Relaxed structures from a DFT study of the aqueous oxidation of the Ge-Si bond of Ge(SiH3)2F-SiH3 (a cluster model of SiGe) by peracetic acid; 3 further explicit waters, multistep oxidation

They can include metastable forms and fragments. Learned potentials proposed many of the starting structures.

The reactants' complex (2 C, 1 F, 1 Ge, 19 H, 6 O and 3 Si atoms, singlet), relaxed in B3LYP-D4 in a continuum of water:
32
pbc="F F F"
F 0.26 -1.406 2.473
Ge 0.155 -1.693 0.58
Si 2.384 -0.962 0.086
Si -0.167 -4.07 0.599
Si -1.835 -0.392 0.274
O 1.412 2.759 1.559
O 0.263 3.278 0.884
C 0.04 2.697 -0.314
C -1.085 3.376 -1.032
O 0.696 1.764 -0.731
O 0.263 0.328 -3.068
O 0.425 1.124 3.342
O 0.088 -2.153 -1.952
H 2.782 0.105 1.033
H 2.538 -0.5 -1.312
H 3.277 -2.133 0.298
H -1.327 -4.431 -0.256
H 1.044 -4.756 0.078
H -0.426 -4.535 1.986
H -2.974 -1.187 0.805
H -2.09 -0.078 -1.15
H -1.739 0.866 1.054
H 1 2.119 2.232
H -0.642 4.047 -1.786
H -1.685 2.619 -1.553
H -1.709 3.967 -0.35
H 0.371 0.904 -2.278
H -0.579 0.602 -3.463
H 0.355 0.192 3.027
H -0.478 1.375 3.592
H -0.744 -2.551 -2.249
H 0.126 -1.273 -2.41

The products' complex (2 C, 1 F, 1 Ge, 19 H, 6 O and 3 Si atoms, singlet), relaxed in B3LYP-D4 in a continuum of water:
32
pbc="F F F"
F 1.223 3.309 -1.494
Ge 0.697 1.583 -1.189
Si -1.41 1.439 -2.344
Si 2.711 0.334 -1.618
Si -0.397 2.799 1.521
O 0.462 1.712 0.615
O -0.378 -1 -0.759
C 0.178 -2.102 -0.686
C 0.003 -3.174 -1.718
O 0.995 -2.412 0.293
O 1.331 -0.541 2.012
O -2.213 -0.324 1.29
O -0.872 -0.912 3.594
H -1.692 2.765 -2.949
H -2.479 1.08 -1.388
H -1.285 0.421 -3.413
H 3.589 1.189 -2.452
H 3.364 0.022 -0.326
H 2.368 -0.911 -2.343
H -0.687 2.169 2.828
H -1.661 3.153 0.827
H 0.393 4.036 1.737
H 1.083 0.286 1.541
H -0.112 -4.156 -1.238
H 0.919 -3.21 -2.332
H -0.854 -2.951 -2.364
H 1.109 -1.64 0.971
H 0.608 -0.669 2.677
H -1.557 -0.512 0.587
H -2.968 -0.894 1.082
H -1.448 -0.698 2.817
H -1.019 -0.189 4.223

An intermediate (2 C, 1 F, 1 Ge, 19 H, 6 O and 3 Si atoms, singlet), relaxed in B3LYP-D4 in a continuum of water:
32
pbc="F F F"
F 0.24 -2.194 -0.134
Ge 1.318 -1.188 -1.318
Si 0.946 -2.443 -3.339
Si 3.485 -1.64 -0.372
Si 0.854 1.159 -1.618
O -0.285 0.945 -0.109
O -0.987 2.191 0.183
C -2.276 2.017 0.456
C -2.981 3.322 0.67
O -2.822 0.922 0.52
O 0.986 0.579 2.304
O -0.86 -1.025 3.378
O -1.86 -1.419 1.113
H -0.38 -2.11 -3.922
H 2.002 -2.136 -4.337
H 0.983 -3.896 -3.03
H 3.807 -3.089 -0.416
H 3.49 -1.189 1.046
H 4.523 -0.887 -1.122
H -0.277 1.617 -2.472
H 1.623 2.237 -0.934
H 1.877 0.947 -2.776
H -1.434 -0.519 3.975
H -3.724 3.441 -0.135
H -3.52 3.278 1.628
H -2.287 4.171 0.66
H 1.822 0.112 2.153
H 0.585 0.687 1.405
H -0.133 -0.401 3.096
H -2.148 -0.507 0.782
H -1.503 -1.275 2.094
H -1.067 -1.705 0.571
